Relaxed structures: Zr6MnAu

In Zr6MnAu, a fraction x of the Au atoms was replaced by Cu. Every composition used one cell of 16 atoms with 2 of these sites, and the atoms and the lattice relaxed.

Zr6MnAu (Cmmm), relaxed in vdW-DF3-opt2 (Quantum ESPRESSO):
{"group": "Cmmm", "cell": {"a": 6.722, "b": 14.51, "c": 3.284}, "sites": [["Au", "2b", 0, 0.5, 0], ["Mn", "2a", 0, 0, 0], ["Zr", "4i", 0, 0.2548, 0], ["Zr", "8q", 0.2299, 0.1098, 0.5]]}

Zr12Mn2CuAu (Cmmm), relaxed in PBEsol (VASP):
{"group": "Cmmm", "cell": {"a": 6.573, "b": 14.616, "c": 6.483}, "sites": [["Au", "2c", 0, 0.5, 0.5], ["Cu", "2b", 0, 0.5, 0], ["Mn", "2a", 0, 0, 0], ["Mn", "2d", 0, 0, 0.5], ["Zr", "4i", 0, 0.2536, 0], ["Zr", "4j", 0, 0.2522, 0.5], ["Zr", "16r", 0.2348, 0.1082, 0.2465]]}

Zr12Mn2CuAu (Cmmm), relaxed in vdW-DF3-opt2 (Quantum ESPRESSO):
{"group": "Cmmm", "cell": {"a": 6.603, "b": 14.685, "c": 6.512}, "sites": [["Au", "2c", 0, 0.5, 0.5], ["Cu", "2b", 0, 0.5, 0], ["Mn", "2a", 0, 0, 0], ["Mn", "2d", 0, 0, 0.5], ["Zr", "4i", 0, 0.2537, 0], ["Zr", "4j", 0, 0.2521, 0.5], ["Zr", "16r", 0.2346, 0.1082, 0.2463]]}

Zr6MnCu (Cmmm), relaxed in r2SCAN (VASP):
{"group": "Cmmm", "cell": {"a": 6.5, "b": 15.098, "c": 3.245}, "sites": [["Cu", "2b", 0, 0.5, 0], ["Mn", "2a", 0, 0, 0], ["Zr", "4i", 0, 0.2496, 0], ["Zr", "8q", 0.2409, 0.1054, 0.5]]}

Zr6MnCu (Cmmm), relaxed in PBEsol (VASP):
{"group": "Cmmm", "cell": {"a": 6.441, "b": 14.823, "c": 3.209}, "sites": [["Cu", "2b", 0, 0.5, 0], ["Mn", "2a", 0, 0, 0], ["Zr", "4i", 0, 0.2509, 0], ["Zr", "8q", 0.2406, 0.106, 0.5]]}

Zr6MnCu (Cmmm), relaxed in vdW-DF3-opt2 (Quantum ESPRESSO):
{"group": "Cmmm", "cell": {"a": 6.469, "b": 14.878, "c": 3.223}, "sites": [["Cu", "2b", 0, 0.5, 0], ["Mn", "2a", 0, 0, 0], ["Zr", "4i", 0, 0.2508, 0], ["Zr", "8q", 0.2406, 0.1061, 0.5]]}
